Relaxed structures from a DFT study of randomly placed Si atoms on Ta sites in TaC (Fm-3m); 2.9 per 100 lattice sites, or 6% of the Ta sites

They can include metastable forms, forms that only their symmetry keeps from distorting, and reference structures, such as a clean host or a free molecule. Many lattices were held, and may come from another functional. Learned potentials proposed many of the starting structures, and made any amorphous part.

A periodic cell (104 C, 6 Si and 98 Ta atoms), relaxed in PBEsol with the lattice free:
208
Lattice="6.6446 -8.8566 6.6465 -11.0729 -6.6401 0.0017 4.4289 -6.6369 -11.0692" pbc="T T T"
C -4.429 -15.378 -8.853
C -6.512 -13.264 -8.853
Si -4.424 -13.282 -8.862
C -4.439 -11.197 -8.858
Ta -2.227 -11.046 -8.862
Ta -0.007 -8.865 -8.853
Ta 2.227 -6.619 -8.867
C -2.344 -13.281 -8.848
Ta -0.008 -13.285 -8.842
C 0.003 -11.076 -8.842
Ta 2.226 -11.061 -8.842
C -2.219 -8.842 -8.849
C 2.212 -8.838 -8.848
Ta 4.427 -8.847 -8.847
C -4.425 -13.281 -6.766
C -4.429 -8.842 -6.65
Ta 2.231 -4.432 -6.653
Si -2.159 -17.763 -6.624
C -0.099 -17.788 -6.635
C -2.203 -15.623 -6.633
Ta -4.438 -15.501 -6.62
Ta 0.001 -15.484 -6.64
C 2.207 -15.497 -6.638
Ta -2.205 -13.277 -6.631
C -0.003 -13.288 -6.643
Ta 2.199 -13.278 -6.624
C 4.434 -13.271 -6.639
Ta 6.641 -13.279 -6.64
C -6.636 -11.076 -6.648
Ta -4.429 -11.054 -6.648
C -2.21 -11.075 -6.642
Ta 0.004 -11.09 -6.628
C 2.218 -11.061 -6.639
C 6.788 -11.07 -6.644
Ta 4.42 -11.043 -6.638
Ta -2.209 -8.859 -6.638
Ta 2.232 -8.852 -6.645
C 4.43 -8.846 -6.645
C 0.009 -8.731 -6.64
Si -0.001 -6.624 -6.647
C 2.085 -6.645 -6.647
Ta 4.433 -6.649 -6.642
C -0.006 -19.911 -4.525
C -2.209 -17.714 -4.534
C 0 -6.638 -4.534
Ta 2.213 -19.907 -4.423
Ta 0.011 -17.712 -4.386
C 2.209 -17.702 -4.42
Ta 4.414 -17.703 -4.414
C 6.639 -17.703 -4.42
C -4.422 -15.494 -4.413
Ta -2.219 -15.49 -4.43
Ta 2.219 -15.497 -4.415
C 4.437 -15.494 -4.42
Ta 6.655 -15.496 -4.423
C 8.855 -15.492 -4.426
Ta 11.053 -15.475 -4.419
Ta -4.435 -13.285 -4.426
C -2.223 -13.281 -4.426
Ta -0.008 -13.267 -4.442
C 2.217 -13.284 -4.41
Ta 4.438 -13.284 -4.417
C 6.646 -13.28 -4.435
Ta 8.85 -13.296 -4.388
Ta -6.65 -11.064 -4.442
C -4.429 -11.075 -4.425
Ta -2.204 -11.07 -4.425
C 0.006 -11.064 -4.424
Ta 2.217 -11.073 -4.433
C 4.433 -11.066 -4.428
Ta 6.646 -11.064 -4.421
Ta -4.419 -8.862 -4.443
C -2.216 -8.858 -4.423
Ta -0.007 -8.86 -4.429
Ta 4.448 -8.854 -4.442
C -6.636 -8.849 -4.43
C -4.434 -6.64 -4.43
Ta -2.221 -6.646 -4.423
Ta 2.232 -6.635 -4.439
C 4.435 -6.637 -4.429
Ta 0.005 -4.415 -4.421
C 2.215 -4.429 -4.425
C -0.002 -15.489 -4.313
C 2.222 -8.852 -4.304
Ta -0.005 -19.916 -2.199
Ta -2.209 -17.727 -2.205
Ta 2.209 -17.712 -2.213
C -0.003 -17.574 -2.206
Ta -4.422 -15.499 -2.214
C -2.105 -15.504 -2.207
Si -0.001 -15.473 -2.21
C 2.084 -15.492 -2.204
Ta 4.418 -15.496 -2.219
C 0.008 -13.408 -2.21
C -4.43 -13.296 -2.213
Ta -2.22 -13.28 -2.219
Ta 2.225 -13.274 -2.204
C 4.435 -13.29 -2.207
Ta 6.657 -13.26 -2.225
C 8.864 -13.281 -2.201
C -6.646 -11.064 -2.214
Ta -4.415 -11.086 -2.201
C -2.205 -11.061 -2.211
Ta -0.003 -11.058 -2.222
Ta 4.441 -11.083 -2.219
C 6.652 -11.056 -2.207
C 2.216 -10.941 -2.209
C -8.868 -8.851 -2.212
C -4.425 -8.859 -2.212
C 0.129 -8.852 -2.213
Si 2.233 -8.857 -2.208
C 4.325 -8.862 -2.215
Ta -6.667 -8.836 -2.211
Ta -2.205 -8.848 -2.211
C 2.209 -6.763 -2.213
C -6.645 -6.635 -2.215
Ta -4.432 -6.64 -2.217
C -2.215 -6.643 -2.216
Ta -0.004 -6.637 -2.214
Ta 4.432 -6.644 -2.214
Ta -2.205 -4.439 -2.217
C -0.001 -4.427 -2.211
Ta 2.202 -4.41 -2.201
Ta 0.008 -2.23 -2.222
C 6.647 -15.491 -2.084
C 0.006 -15.493 -0.117
C 2.22 -8.854 -0.129
C -2.219 -17.71 0.003
Ta -0.004 -17.72 -0.005
C -4.426 -15.497 -0.006
Ta -2.226 -15.493 0.008
Ta 2.223 -15.493 0.007
C 4.557 -15.496 0.002
C 6.645 -13.408 0.004
Ta -4.43 -13.289 0.001
C -2.216 -13.283 0.002
Ta 0.004 -13.27 0.022
C 2.21 -13.293 -0.006
Ta 4.41 -13.286 -0.001
Ta -6.643 -11.074 0.001
C -4.436 -11.08 -0.003
Ta -2.227 -11.068 0.006
C 0 -11.065 -0.008
Ta 2.225 -11.088 0.011
C 4.439 -11.067 0
Ta 6.644 -11.05 0.002
Ta -8.858 -8.869 -0.009
C -6.644 -8.859 0.008
Ta -4.431 -8.866 0.021
C -2.217 -8.859 -0.002
Ta -0.004 -8.86 0.001
Ta 4.445 -8.845 0.018
Ta -6.641 -6.644 0.001
C -4.431 -6.639 0.008
Ta -2.22 -6.648 -0.012
C -0.002 -6.644 -0.006
Ta 2.221 -6.622 0.019
C 4.433 -6.638 -0.008
C -6.65 -4.429 -0.005
Ta -4.447 -4.412 0.016
C -2.219 -4.421 0.005
Ta 0.011 -4.426 0.007
C 2.223 -4.423 0.003
Ta -2.212 -2.195 0.005
C 0.001 -2.205 0.001
C -8.861 -6.641 0.114
Ta -2.21 -17.717 2.225
Ta -4.43 -15.501 2.213
C -2.211 -15.495 2.227
Ta 0.001 -15.491 2.229
Ta -2.209 -13.276 2.223
C -0.002 -13.286 2.227
Ta 2.206 -13.274 2.199
C 4.429 -13.28 2.215
Ta -4.431 -11.052 2.185
C -2.215 -11.071 2.228
Ta 0.005 -11.079 2.21
C 2.21 -11.058 2.22
Ta 4.418 -11.054 2.221
C 6.64 -11.068 2.213
Ta -6.632 -8.864 2.23
Ta -2.222 -8.861 2.209
C 0.001 -8.852 2.22
C 4.429 -8.853 2.232
C -4.43 -8.847 2.235
Ta 2.218 -8.847 2.218
Ta 4.408 -6.652 2.186
C -2.219 -6.642 2.216
Ta 0.017 -6.63 2.216
C 2.213 -6.639 2.224
C 0.008 -4.422 2.22
Ta 2.218 -4.441 2.21
C -4.436 -13.276 2.336
C -6.647 -11.075 2.34
Ta -2.21 -15.495 4.429
C -4.429 -15.37 4.433
C -2.375 -13.287 4.433
Ta -0.007 -13.289 4.43
C 2.207 -13.278 4.434
Si -4.486 -13.214 4.425
Ta -2.216 -11.077 4.446
C -0.015 -11.076 4.432
Ta 2.209 -11.053 4.434
C 4.432 -11.064 4.437
Ta -0.012 -8.858 4.445
Ta 4.434 -8.858 4.444
C 2.213 -8.847 4.43
C 4.535 -6.541 4.434

A periodic cell (104 C, 6 Si and 98 Ta atoms), relaxed in PBEsol with the lattice free:
208
Lattice="-11.0695 0.0006 -6.6408 -4.4321 8.8508 8.8606 4.4329 8.8543 -8.8637" pbc="T T T"
C -6.639 8.85 -13.296
Ta -4.432 8.855 -13.277
C -6.639 6.646 -11.072
Ta -4.429 6.624 -11.076
C -4.43 8.841 -11.066
Ta -6.652 8.858 -11.075
Ta -2.221 8.859 -11.087
C -6.648 11.075 -11.078
Ta -4.436 11.054 -11.066
C 0.007 8.851 -10.953
C -8.861 8.859 -10.926
Ta -8.854 4.439 -8.854
C -6.647 4.429 -8.87
Ta -6.634 6.644 -8.859
Ta -2.219 6.635 -8.87
C -4.422 6.652 -8.866
C -8.853 6.786 -8.856
C 2.085 8.846 -8.855
C -6.741 8.859 -8.857
Ta -4.422 8.86 -8.86
C -2.095 8.853 -8.864
Si 0.011 8.854 -8.867
Ta -6.612 11.075 -8.877
C -4.424 11.056 -8.86
Ta -2.228 11.069 -8.855
Ta -8.861 13.297 -8.854
C -6.651 13.281 -8.861
Si -8.861 8.898 -8.809
C -8.85 10.971 -8.762
C 0.006 8.854 -6.772
Ta -6.641 4.426 -6.655
C -8.853 8.938 -6.746
C -4.416 8.859 -6.659
Si -8.849 10.947 -6.708
C -10.944 11.069 -6.656
C -6.767 11.058 -6.652
Ta -4.425 11.068 -6.654
C -8.863 13.313 -6.652
Ta -6.642 13.271 -6.66
Ta -2.226 13.277 -6.656
C -11.059 2.209 -6.632
Ta -8.863 2.228 -6.647
C -6.655 2.215 -6.646
C -8.862 4.426 -6.65
C -4.419 4.428 -6.648
Ta -2.197 4.427 -6.637
C -11.062 6.64 -6.642
Ta -8.852 6.618 -6.644
C -6.648 6.639 -6.644
C -2.205 6.64 -6.65
Ta 0.028 6.643 -6.635
C 2.221 6.649 -6.65
Ta -4.44 6.656 -6.647
Ta -6.601 8.848 -6.641
Ta -2.22 8.853 -6.635
Ta 2.222 8.85 -6.634
C -2.213 11.065 -6.64
Ta 0.008 11.058 -6.634
C 2.211 11.061 -6.639
C -4.435 13.278 -6.635
C -10.932 15.491 -6.639
Si -8.857 15.478 -6.641
C -6.777 15.493 -6.642
C -8.852 11.059 -4.599
C -8.855 15.492 -4.56
Ta -4.418 8.868 -4.456
Ta -11.08 2.207 -4.422
C -8.859 2.213 -4.433
Ta -6.642 2.209 -4.443
C -4.42 2.205 -4.434
C -11.072 4.429 -4.417
Ta -8.86 4.43 -4.443
C -6.641 4.427 -4.423
Ta -4.424 4.417 -4.415
C -2.209 4.418 -4.427
Ta 0.003 4.452 -4.44
Ta -11.073 6.648 -4.421
C -8.861 6.643 -4.429
Ta -6.652 6.642 -4.433
C -4.421 6.639 -4.431
Ta -2.19 6.642 -4.427
C 0.013 6.655 -4.426
Ta 2.219 6.656 -4.448
Ta 0.01 8.845 -4.434
C -11.066 8.858 -4.428
Ta -8.859 8.852 -4.408
C -6.643 8.851 -4.432
C -2.201 8.854 -4.424
Ta -11.055 11.062 -4.445
Ta -6.65 11.06 -4.428
C -4.425 11.075 -4.439
Ta -2.204 11.061 -4.42
Ta 2.214 11.069 -4.435
C 0.007 11.177 -4.43
C -11.064 13.276 -4.434
Ta -8.848 13.274 -4.425
C -6.639 13.277 -4.438
Ta -4.445 13.282 -4.425
C -2.084 13.281 -4.429
Si 0 13.285 -4.44
C 2.087 13.287 -4.419
Ta -11.088 15.497 -4.425
Ta -6.631 15.496 -4.418
C -4.422 15.488 -4.44
C 0.009 13.282 -2.323
C -6.644 2.21 -2.216
Ta -4.428 2.214 -2.223
C -2.215 2.212 -2.207
Ta 0.001 2.208 -2.206
Ta -11.086 4.435 -2.205
C -8.869 4.429 -2.212
Ta -6.639 4.416 -2.196
C -4.427 4.424 -2.195
Ta -2.206 4.428 -2.22
C 0.009 4.429 -2.217
Ta -13.282 6.645 -2.205
C -11.089 6.636 -2.212
C -6.645 6.636 -2.214
Ta -4.414 6.633 -2.211
C -2.208 6.646 -2.21
Ta 0.003 6.649 -2.219
Ta -8.889 6.658 -2.209
Ta -11.07 8.844 -2.217
C -8.857 8.867 -2.218
Ta -6.653 8.854 -2.222
C -4.426 8.851 -2.219
Ta -2.209 8.861 -2.213
C 0.12 8.861 -2.224
Si -13.284 11.059 -2.211
C -11.193 11.067 -2.22
Ta -8.852 11.072 -2.227
C -6.644 11.066 -2.217
Ta -4.425 11.076 -2.221
C -2.217 11.066 -2.211
Ta -0.019 11.073 -2.225
C -13.284 13.15 -2.207
Ta -11.061 13.282 -2.221
C -8.858 13.272 -2.219
Ta -6.654 13.276 -2.219
C -4.427 13.282 -2.217
Ta -2.202 13.271 -2.197
C -6.644 15.493 -2.215
Ta -4.43 15.485 -2.235
C -2.215 15.491 -2.204
Ta 0.003 15.497 -2.214
C -13.287 11.076 -0.114
C -4.432 2.098 0.002
Ta -2.193 2.201 0.003
Ta -8.857 4.406 0.016
C -6.64 4.425 0.003
Ta -4.428 4.426 0.006
C -2.227 4.428 0.005
Ta -0.018 4.412 0.011
Ta -11.072 6.637 -0.007
C -8.86 6.632 0.012
Ta -6.646 6.631 0.004
C -4.43 6.628 0.004
Ta -2.212 6.655 0.012
Ta -13.298 8.846 0.01
Ta -4.408 8.843 0.017
C -11.083 8.855 0
Ta -8.865 8.85 -0.01
C -6.639 8.853 0.003
C -2.218 8.866 -0.011
Ta -0.04 8.861 -0.001
Ta -11.075 11.07 0.009
C -8.854 11.068 -0.013
Ta -6.638 11.072 -0.006
C -4.416 11.068 -0.001
Ta -2.204 11.076 -0.009
Ta -8.865 13.291 -0.02
C -6.631 13.278 0.002
Ta -4.395 13.277 -0.009
C -2.203 13.272 0.001
Ta -0.013 13.276 0.007
Ta -2.198 15.473 0.016
C -4.418 15.611 -0.001
C -13.288 6.637 0.123
Ta -2.215 4.423 2.233
Ta -8.86 6.63 2.227
C -6.65 6.638 2.223
Ta -4.425 6.648 2.22
C -2.218 6.638 2.233
C -13.294 8.74 2.223
C -8.859 8.841 2.214
Ta -11.071 8.855 2.219
Ta -6.65 8.857 2.231
C -4.427 8.858 2.232
Ta -2.206 8.855 2.195
Ta -8.876 11.053 2.217
C -6.643 11.068 2.217
Ta -4.421 11.062 2.212
C -4.424 13.277 2.208
Ta -2.216 13.291 2.208
C -4.438 4.425 2.335
C -2.208 11.068 2.326
C -4.421 6.511 4.433
Ta -6.636 6.657 4.442
C -11.072 8.847 4.43
Ta -8.843 8.841 4.422
C -6.646 8.856 4.433
C -2.222 8.985 4.427
Ta -6.643 11.052 4.442
C -4.304 11.063 4.431
Ta -4.443 8.842 4.451
Ta -6.624 8.851 6.637
C -4.426 8.852 6.651
Ta -4.438 8.851 8.85

A periodic cell (104 C, 6 Si and 98 Ta atoms), relaxed in PBEsol with the lattice free:
208
Lattice="-0.0002 -8.8642 8.8604 -4.4361 8.8575 8.8538 -13.281 -2.2078 -2.2065" pbc="T T T"
C -13.286 -2.206 0.002
Ta -11.056 -2.196 0.017
C -8.851 -2.198 0.011
Ta -6.647 -2.198 -0.008
Ta -8.865 -0.004 0.006
C -2.215 0.002 0.003
C -6.647 0.009 0.131
Ta -13.261 -6.634 2.231
C -13.286 -4.428 2.229
Ta -11.072 -4.426 2.233
C -8.73 -4.432 2.236
Si -6.635 -4.404 2.215
C -6.64 -2.305 2.218
Ta -13.281 -2.222 2.218
C -11.067 -2.206 2.228
Ta -8.855 -2.2 2.229
Ta -4.42 -2.217 2.214
C -2.218 -2.224 2.213
Ta -0.015 -2.221 2.216
C -13.279 0.006 2.219
Ta -11.058 0.014 2.216
C -8.71 0.022 2.216
C -4.581 -0.003 2.208
Ta -2.225 -0.023 2.211
Si -6.642 0.095 2.224
C -6.661 2.116 2.215
C -15.493 2.216 2.222
C -11.053 2.219 2.221
Ta -8.874 2.222 2.221
C -2.21 2.202 2.208
C -6.647 -4.441 4.322
C -6.645 0.001 4.289
Ta -13.268 -8.853 4.443
C -13.284 -6.643 4.444
Ta -11.058 -6.636 4.441
Ta -6.643 -6.644 4.444
C -2.213 -4.551 4.42
Ta -13.254 -4.43 4.449
C -11.052 -4.428 4.436
Ta -8.85 -4.428 4.437
Ta -4.443 -4.437 4.433
C -13.283 -2.212 4.444
Ta -11.058 -2.221 4.442
C -8.847 -2.213 4.442
Ta -6.634 -2.226 4.443
C -4.424 -2.223 4.421
Ta -2.221 -2.218 4.418
C -15.494 0.001 4.433
Ta -13.271 0.007 4.435
C -11.073 0.001 4.432
Ta -8.873 0.004 4.44
Ta -4.412 -0.012 4.433
C -2.208 -0.008 4.418
Ta -15.505 2.216 4.438
C -13.288 2.224 4.44
Ta -11.07 2.222 4.42
C -8.856 2.218 4.424
Ta -6.64 2.228 4.437
C -4.427 2.212 4.426
Ta -2.224 2.207 4.417
C -15.501 4.437 4.437
Ta -8.856 4.433 4.441
C -8.846 -6.63 4.582
C -2.218 -6.649 6.523
Ta -4.438 -6.655 6.641
C -6.762 -6.635 6.649
Ta -11.086 -4.417 6.644
Ta -6.613 -4.422 6.644
C -4.428 -4.442 6.647
Ta -2.233 -4.431 6.635
C -11.052 -2.21 6.649
Ta -8.853 -2.214 6.64
C -6.661 -2.219 6.64
Ta -4.459 -2.233 6.638
C -2.213 -2.216 6.633
Ta -6.645 -0.016 6.649
C -4.439 -0.009 6.645
Ta -2.231 -0.005 6.624
C -11.076 2.227 6.65
Ta -8.862 2.208 6.642
C -6.647 2.203 6.647
Ta -4.433 2.214 6.649
Ta -11.08 4.443 6.638
C -8.87 4.436 6.634
Ta -6.652 4.423 6.635
C -4.435 4.431 6.636
Ta -13.279 -11.06 6.653
Ta -11.064 -8.85 6.662
C -13.293 -8.85 6.651
C -8.842 -8.71 6.666
Ta -13.272 -6.638 6.651
C -10.944 -6.633 6.663
Si -8.853 -6.57 6.728
C -13.293 -4.431 6.658
Ta -13.256 -2.222 6.665
Ta -15.516 0.01 6.664
C -13.288 0.005 6.655
Ta -11.054 0.006 6.653
C -8.849 -0.013 6.652
C -15.503 2.224 6.653
Ta -13.285 2.225 6.659
Ta -15.491 4.442 6.666
C -13.282 4.445 6.653
C -8.848 -4.512 6.767
Ta -4.428 -8.853 8.843
Ta -6.613 -6.647 8.85
C -8.855 -6.53 8.785
Ta -6.619 -2.221 8.843
Ta -8.861 4.409 8.848
C -8.868 6.638 8.848
C -4.437 6.644 8.848
C -11.058 -8.854 8.868
Ta -13.255 -8.84 8.862
C -13.294 -6.635 8.859
Ta -11.084 -6.645 8.885
C -4.419 -6.647 8.85
Ta -2.229 -6.646 8.865
Ta -13.282 -4.433 8.868
C -10.971 -4.424 8.868
Si -8.855 -4.43 8.859
C -6.748 -4.437 8.859
Ta -4.435 -4.439 8.857
C -2.213 -4.441 8.854
C -8.861 -2.333 8.944
Ta -15.487 -2.21 8.874
C -13.292 -2.22 8.871
Ta -11.099 -2.201 8.853
C -4.423 -2.226 8.855
Ta -2.222 -2.232 8.851
C -15.503 0.004 8.872
Ta -13.283 -0.004 8.878
C -11.068 -0.002 8.875
Ta -8.858 0.011 8.863
C -6.657 -0.004 8.854
Ta -4.456 -0.014 8.851
C -2.218 -0.003 8.853
Ta -15.506 2.22 8.874
C -13.29 2.227 8.874
Ta -11.07 2.195 8.88
C -8.857 2.202 8.86
Ta -6.648 2.206 8.856
C -4.443 2.208 8.856
C -15.51 4.437 8.875
Ta -13.293 4.45 8.875
C -6.651 4.42 8.855
Ta -4.443 4.426 8.864
Ta -6.659 6.638 8.856
C -11.076 4.428 8.982
C -8.852 -4.349 10.962
Si -8.861 -2.293 11.002
Ta -13.244 -6.633 11.073
Ta -4.442 -6.643 11.059
Ta -15.511 -4.423 11.074
C -13.294 -4.417 11.077
Ta -11.083 -4.446 11.083
Ta -6.621 -4.444 11.071
C -4.429 -4.431 11.06
Ta -2.229 -4.441 11.068
C -15.502 -2.204 11.082
Ta -13.296 -2.195 11.086
C -10.963 -2.216 11.076
C -6.768 -2.233 11.065
Ta -4.442 -2.228 11.074
C -2.22 -2.22 11.068
C -8.87 -0.147 11.066
Ta -15.482 0.016 11.08
C -13.283 0.005 11.085
Ta -11.067 -0.002 11.083
Ta -6.669 -0.008 11.064
C -4.434 -0.013 11.069
C -15.492 2.219 11.082
Ta -13.286 2.205 11.08
Ta -8.873 2.202 11.08
Ta -4.444 2.198 11.062
C -11.076 2.334 11.088
C -8.987 4.414 11.065
Ta -6.658 4.43 11.068
C -4.444 4.419 11.074
C -6.658 2.213 11.187
C -8.856 -2.227 13.141
Ta -13.276 -4.426 13.29
C -11.065 -4.421 13.296
C -6.658 -4.431 13.277
Ta -4.456 -4.43 13.263
Ta -15.494 -2.206 13.288
C -13.286 -2.213 13.3
Ta -11.067 -2.201 13.306
Ta -6.649 -2.234 13.274
C -4.44 -2.222 13.281
C -15.498 0.007 13.295
Ta -13.287 0.009 13.298
C -11.077 0.008 13.291
Ta -8.867 0.001 13.287
Ta -4.432 -0.018 13.278
C -6.644 0.103 13.281
C -8.732 2.21 13.285
Si -6.649 2.217 13.283
C -4.564 2.21 13.286
C -15.498 -2.211 15.506
Ta -13.28 -2.211 15.508
C -11.074 -2.21 15.509
Ta -8.873 -2.202 15.502
C -6.66 -2.219 15.494
Ta -4.452 -2.219 15.483
Ta -11.071 0.004 15.494
C -8.87 -0.004 15.494
Ta -6.672 -0.007 15.501
C -4.439 -0.004 15.498
